Relaxed structures: Fm-3m Ag(100) on Fm-3m Cs2SnCl6(100)

13 cells of Ag(100) on 2 of Cs2SnCl6(100), with [05-1] along [001]; the film is strained by −1.2% and −1.2% in the plane and +1.6% along its normal. The learned potential PET-MAD placed the film on the substrate, for up to three pairs of terminations. DFT then relaxed up to 6 Å on each side of the interface, with the rest of the substrate held and the rest of the film rigid, and the same atoms of each slab alone.

The interface (Ag78Cl48Cs16Sn8), relaxed in r2SCAN+rVV10:
150
Lattice="7.2744 7.2744 0 -7.2744 7.2744 0 0 0 48" pbc="T T F"
Cl 3.633 3.631 7.22
Cl 3.633 10.906 7.22
Cs -3.644 7.272 7.415
Cs 3.63 7.272 7.415
Cl -5.363 5.366 9.703
Cl -1.912 5.363 9.695
Cl 1.911 5.366 9.703
Cl 5.363 5.363 9.695
Cl -5.368 9.174 9.703
Cl -1.913 9.172 9.699
Cl 1.907 9.174 9.703
Cl 5.361 9.172 9.699
Sn -3.639 10.906 9.687
Sn 3.636 10.906 9.687
Cl -3.634 3.636 12.14
Cl -3.634 10.91 12.14
Cs 0.003 3.636 12.279
Cs -3.635 7.272 12.337
Cs 3.639 7.272 12.337
Cs 0.003 10.91 12.279
Cl -0.003 7.273 12.444
Cl 7.272 7.273 12.444
Sn 0 0 14.901
Cl -1.734 1.734 14.901
Cl 1.734 1.734 14.901
Cl -5.541 5.541 14.901
Cl -1.734 5.541 14.901
Cl 1.734 5.541 14.901
Cl 5.541 5.541 14.901
Sn 0 7.274 14.901
Cl -1.734 9.008 14.901
Cl 1.734 9.008 14.901
Cl 0 0 17.352
Cl 0 7.274 17.352
Cs 0 3.637 17.473
Cs -3.637 7.274 17.473
Cs 3.637 7.274 17.473
Cs 0 10.912 17.473
Cl -3.637 3.637 17.593
Cl 3.637 3.637 17.593
Cl -1.904 1.904 20.045
Cl 1.904 1.904 20.045
Sn -3.637 3.637 20.045
Sn 3.637 3.637 20.045
Cl -5.371 5.371 20.045
Cl -1.904 5.371 20.045
Cl 1.904 5.371 20.045
Cl 5.371 5.371 20.045
Cl -1.904 9.178 20.045
Cl 1.904 9.178 20.045
Cl -3.637 3.636 22.499
Cl 3.637 3.636 22.5
Cs -0.002 3.636 22.602
Cs -3.635 7.28 22.641
Cs 3.636 7.266 22.641
Cs 0.004 10.908 22.599
Cl -7.273 7.272 22.755
Cl 0.002 7.271 22.759
Cl 1.731 5.542 25.216
Cl 5.543 5.542 25.208
Cl -5.517 5.565 25.195
Cl -1.756 5.567 25.197
Sn 0.001 7.271 25.211
Cl -5.543 8.996 25.215
Cl -1.729 9 25.21
Cl 1.759 8.976 25.198
Cl 5.518 8.973 25.198
Sn 0 14.543 25.205
Cs -0.063 3.63 27.346
Cs 0.058 10.909 27.343
Cl 0.001 7.267 27.753
Cl 0.001 14.539 27.756
Ag 5.899 6.881 30.412
Ag -5.824 7.435 30.411
Ag -1.928 2.415 30.493
Ag -2.493 5.196 30.467
Ag 0.323 5.753 30.474
Ag 3.118 6.31 30.451
Ag -3.044 8.005 30.453
Ag -0.245 8.567 30.454
Ag 2.57 9.121 30.462
Ag -3.598 10.796 30.459
Ag 2.005 11.903 30.494
Ag 0.898 2.959 30.56
Ag -0.821 11.36 30.57
Ag -0.246 1.266 32.507
Ag -0.807 4.09 32.518
Ag 2.008 4.653 32.519
Ag 4.788 5.217 32.514
Ag -4.159 6.327 32.497
Ag -1.363 6.88 32.503
Ag 1.441 7.44 32.502
Ag 4.236 7.991 32.496
Ag -4.712 9.101 32.513
Ag -1.93 9.661 32.517
Ag 0.883 10.224 32.516
Ag 3.675 10.795 32.522
Ag 0.324 13.053 32.507
Ag -1.918 2.402 34.567
Ag 0.88 2.961 34.566
Ag -2.486 5.202 34.569
Ag 0.317 5.759 34.572
Ag 3.116 6.322 34.576
Ag 5.911 6.879 34.575
Ag -5.834 7.438 34.576
Ag -3.039 7.995 34.576
Ag -0.239 8.557 34.573
Ag 2.563 9.115 34.57
Ag -3.598 10.795 34.563
Ag -0.802 11.356 34.566
Ag 1.996 11.914 34.566
Ag -0.241 1.283 36.651
Ag -0.801 4.081 36.651
Ag 1.997 4.64 36.651
Ag 4.795 5.2 36.651
Ag -4.158 6.319 36.651
Ag -1.36 6.878 36.651
Ag 1.438 7.438 36.651
Ag 4.236 7.998 36.651
Ag -4.718 9.117 36.651
Ag -1.92 9.676 36.651
Ag 0.878 10.236 36.651
Ag 3.676 10.795 36.651
Ag 0.319 13.034 36.651
Ag -1.922 2.4 38.733
Ag 0.876 2.96 38.733
Ag -2.482 5.198 38.733
Ag 0.316 5.758 38.733
Ag 3.114 6.317 38.733
Ag 5.912 6.877 38.733
Ag -5.839 7.436 38.733
Ag -3.041 7.996 38.733
Ag -0.243 8.556 38.733
Ag 2.554 9.115 38.733
Ag -3.601 10.794 38.733
Ag -0.803 11.353 38.733
Ag 1.995 11.913 38.733
Ag -0.245 1.283 40.776
Ag -0.804 4.08 40.776
Ag 1.994 4.64 40.776
Ag 4.791 5.2 40.776
Ag -4.162 6.319 40.776
Ag -1.364 6.878 40.776
Ag 1.434 7.438 40.776
Ag 4.232 7.997 40.776
Ag -4.721 9.117 40.776
Ag -1.923 9.676 40.776
Ag 0.874 10.236 40.776
Ag 3.672 10.795 40.776
Ag 0.315 13.034 40.776

The strained slab of Fm-3m Ag(100) alone (Ag78), relaxed in r2SCAN+rVV10:
78
Lattice="7.2744 7.2744 0 -7.2744 7.2744 0 0 0 24" pbc="T T F"
Ag -1.919 2.4 6.856
Ag 0.879 2.959 6.856
Ag -2.478 5.198 6.856
Ag 0.319 5.757 6.856
Ag 3.117 6.317 6.856
Ag 5.915 6.876 6.856
Ag -5.836 7.436 6.856
Ag -3.038 7.995 6.856
Ag -0.24 8.555 6.856
Ag 2.558 9.115 6.856
Ag -3.598 10.793 6.856
Ag -0.8 11.353 6.856
Ag 1.998 11.912 6.856
Ag -0.24 1.28 8.893
Ag -0.799 4.078 8.893
Ag 1.998 4.638 8.893
Ag 4.796 5.197 8.893
Ag -4.157 6.316 8.893
Ag -1.359 6.876 8.893
Ag 1.439 7.436 8.893
Ag 4.237 7.995 8.893
Ag -4.716 9.114 8.893
Ag -1.919 9.674 8.893
Ag 0.879 10.233 8.893
Ag 3.677 10.793 8.893
Ag 0.32 13.031 8.893
Ag -1.918 2.399 10.955
Ag 0.88 2.959 10.955
Ag -2.477 5.197 10.955
Ag 0.321 5.757 10.955
Ag 3.118 6.316 10.955
Ag 5.916 6.876 10.955
Ag -5.835 7.436 10.955
Ag -3.037 7.995 10.955
Ag -0.239 8.555 10.955
Ag 2.559 9.114 10.955
Ag -3.596 10.793 10.955
Ag -0.799 11.353 10.955
Ag 1.999 11.912 10.955
Ag -0.238 1.28 13.037
Ag -0.798 4.078 13.037
Ag 2 4.638 13.037
Ag 4.798 5.197 13.037
Ag -4.155 6.317 13.037
Ag -1.357 6.876 13.037
Ag 1.44 7.436 13.037
Ag 4.238 7.995 13.037
Ag -4.715 9.114 13.037
Ag -1.917 9.674 13.037
Ag 0.881 10.234 13.037
Ag 3.679 10.793 13.037
Ag 0.321 13.031 13.037
Ag -1.919 2.398 15.119
Ag 0.879 2.958 15.119
Ag -2.479 5.196 15.119
Ag 0.319 5.755 15.119
Ag 3.117 6.315 15.119
Ag 5.915 6.875 15.119
Ag -5.836 7.434 15.119
Ag -3.038 7.994 15.119
Ag -0.241 8.553 15.119
Ag 2.557 9.113 15.119
Ag -3.598 10.791 15.119
Ag -0.8 11.351 15.119
Ag 1.998 11.911 15.119
Ag -0.242 1.28 17.162
Ag -0.801 4.078 17.162
Ag 1.996 4.638 17.162
Ag 4.794 5.197 17.162
Ag -4.159 6.316 17.162
Ag -1.361 6.876 17.162
Ag 1.437 7.436 17.162
Ag 4.235 7.995 17.162
Ag -4.718 9.114 17.162
Ag -1.921 9.674 17.162
Ag 0.877 10.233 17.162
Ag 3.675 10.793 17.162
Ag 0.318 13.031 17.162
